Relaxed crystal structures

Ba2GaAs2F (Ibam), relaxed in HSE06+D3:
{"group": "Ibam", "cell": {"a": 7.964, "b": 12.536, "c": 6.356}, "sites": [["Ba", "8j", 0.1768, 0.3798, 0], ["Ga", "4a", 0, 0, 0.25], ["As", "8j", 0.1448, 0.121, 0], ["F", "4b", 0.5, 0, 0.25]]}

Ba2ZnGaAsO3 (P4/nmm), relaxed in HSE06+D3:
{"group": "P4/nmm", "origin": 2, "cell": {"a": 3.983, "c": 16.82}, "sites": [["Ba", "2c", 0.25, 0.25, 0.191], ["Ba", "2c", 0.25, 0.25, 0.4154], ["Ga", "2c", 0.75, 0.75, 0.3167], ["O", "4f", 0.25, 0.75, 0.2958], ["O", "2c", 0.75, 0.75, 0.4274], ["Zn", "2a", 0.75, 0.25, 0], ["As", "2c", 0.75, 0.75, 0.0908]]}

BaSrZnGaPO3 (P4/nmm), relaxed in HSE06+D3:
{"group": "P4/nmm", "origin": 2, "cell": {"a": 3.913, "c": 16.001}, "sites": [["Sr", "2c", 0.25, 0.25, 0.1853], ["Ba", "2c", 0.25, 0.25, 0.4114], ["Ga", "2c", 0.75, 0.75, 0.3041], ["O", "4f", 0.25, 0.75, 0.2827], ["O", "2c", 0.75, 0.75, 0.422], ["Zn", "2a", 0.75, 0.25, 0], ["P", "2c", 0.75, 0.75, 0.0913]]}

Ba2ZnGaPO3 (P4/nmm), relaxed in HSE06+D3:
{"group": "P4/nmm", "origin": 2, "cell": {"a": 3.95, "c": 16.66}, "sites": [["Ba", "2c", 0.25, 0.25, 0.186], ["Ba", "2c", 0.25, 0.25, 0.4143], ["Ga", "2c", 0.75, 0.75, 0.3141], ["O", "4f", 0.25, 0.75, 0.2926], ["O", "2c", 0.75, 0.75, 0.4262], ["Zn", "2a", 0.75, 0.25, 0], ["P", "2c", 0.75, 0.75, 0.0862]]}

BaSrCuGaO3Se (P4/nmm), relaxed in HSE06+D3:
{"group": "P4/nmm", "origin": 2, "cell": {"a": 3.917, "c": 15.973}, "sites": [["Sr", "2c", 0.25, 0.25, 0.1844], ["Ba", "2c", 0.25, 0.25, 0.4112], ["Ga", "2c", 0.75, 0.75, 0.3043], ["O", "4f", 0.25, 0.75, 0.2824], ["O", "2c", 0.75, 0.75, 0.4222], ["Cu", "2a", 0.75, 0.25, 0], ["Se", "2c", 0.75, 0.75, 0.0947]]}

BaCaCuGaO3Se (P4/nmm), relaxed in HSE06+D3:
{"group": "P4/nmm", "origin": 2, "cell": {"a": 3.874, "c": 15.56}, "sites": [["Ca", "2c", 0.25, 0.25, 0.1852], ["Ba", "2c", 0.25, 0.25, 0.409], ["Ga", "2c", 0.75, 0.75, 0.2964], ["O", "4f", 0.25, 0.75, 0.2747], ["O", "2c", 0.75, 0.75, 0.4188], ["Cu", "2a", 0.75, 0.25, 0], ["Se", "2c", 0.75, 0.75, 0.0986]]}

BaCaCuGaO3S (P4/nmm), relaxed in HSE06+D3:
{"group": "P4/nmm", "origin": 2, "cell": {"a": 3.847, "c": 15.181}, "sites": [["Ca", "2c", 0.25, 0.25, 0.1764], ["Ba", "2c", 0.25, 0.25, 0.4065], ["Ga", "2c", 0.75, 0.75, 0.2902], ["O", "4f", 0.25, 0.75, 0.268], ["O", "2c", 0.75, 0.75, 0.4162], ["Cu", "2a", 0.75, 0.25, 0], ["S", "2c", 0.75, 0.75, 0.0923]]}

Ba2Ca2Cu2Ga2O6SeS (Pmma), relaxed in HSE06+D3:
{"group": "Pmma", "cell": {"a": 5.459, "b": 5.465, "c": 15.365}, "sites": [["Cu", "4g", 0, 0.2367, 0], ["S", "2e", 0.25, 0, 0.095], ["Se", "2f", 0.25, 0.5, 0.9043], ["Ca", "2f", 0.25, 0.5, 0.1804], ["Ca", "2e", 0.25, 0, 0.8187], ["Ba", "2f", 0.25, 0.5, 0.4077], ["Ba", "2e", 0.25, 0, 0.5921], ["Ga", "2e", 0.25, 0, 0.2935], ["Ga", "2f", 0.25, 0.5, 0.7067], ["O", "8l", 0.0004, 0.2497, 0.2715], ["O", "2e", 0.25, 0, 0.4177], ["O", "2f", 0.25, 0.5, 0.5826]]}

Ba2Ca2Cu2Ga2O6SeS (Pmma), relaxed in r2SCAN:
{"group": "Pmma", "cell": {"a": 5.516, "b": 5.524, "c": 15.699}, "sites": [["Cu", "4g", 0, 0.2322, 0], ["S", "2e", 0.25, 0, 0.0935], ["Se", "2f", 0.25, 0.5, 0.9062], ["Ca", "2f", 0.25, 0.5, 0.1824], ["Ca", "2e", 0.25, 0, 0.8167], ["Ba", "2f", 0.25, 0.5, 0.4079], ["Ba", "2e", 0.25, 0, 0.5919], ["Ga", "2e", 0.25, 0, 0.2949], ["Ga", "2f", 0.25, 0.5, 0.7056], ["O", "8l", 0.0004, 0.2496, 0.2727], ["O", "2e", 0.25, 0, 0.4171], ["O", "2f", 0.25, 0.5, 0.5834]]}

Ba2Ca2Cu2Ga2O6SeS (Pmma), relaxed in HSE06+D3:
{"group": "Pmma", "cell": {"a": 5.439, "b": 5.446, "c": 15.989}, "sites": [["Cu", "4g", 0, 0.2365, 0], ["S", "2e", 0.25, 0, 0.091], ["Se", "2f", 0.25, 0.5, 0.909], ["Ba", "2f", 0.25, 0.5, 0.1924], ["Ba", "2e", 0.25, 0, 0.8069], ["Ca", "2f", 0.25, 0.5, 0.4198], ["Ca", "2e", 0.25, 0, 0.5802], ["Ga", "2e", 0.25, 0, 0.3298], ["Ga", "2f", 0.25, 0.5, 0.6705], ["O", "8l", 0.0002, 0.2499, 0.3071], ["O", "2e", 0.25, 0, 0.4436], ["O", "2f", 0.25, 0.5, 0.5566]]}

Ba2Ca2Cu2Ga2O6SeS (P21/m), relaxed in HSE06+D3:
{"group": "P2_1/m", "cell": {"a": 5.485, "b": 5.444, "c": 15.892, "beta": 90.01}, "sites": [["Ba", "2e", 0.0025, 0.25, 0.1933], ["Ba", "2e", 0.5033, 0.25, 0.8074], ["Ca", "2e", 0.4784, 0.25, 0.58], ["Ca", "2e", 0.978, 0.25, 0.42], ["Cu", "4f", 0.2357, 0.0001, 0.0002], ["Ga", "2e", 0.0016, 0.25, 0.669], ["Ga", "2e", 0.5012, 0.25, 0.3307], ["O", "2e", 0.0504, 0.25, 0.5556], ["O", "2e", 0.55, 0.25, 0.4442], ["O", "4f", 0.2501, 0.0002, 0.698], ["O", "4f", 0.2497, 0.5001, 0.3142], ["Se", "2e", 0.5015, 0.25, 0.091], ["S", "2e", 0.0014, 0.25, 0.9088]]}
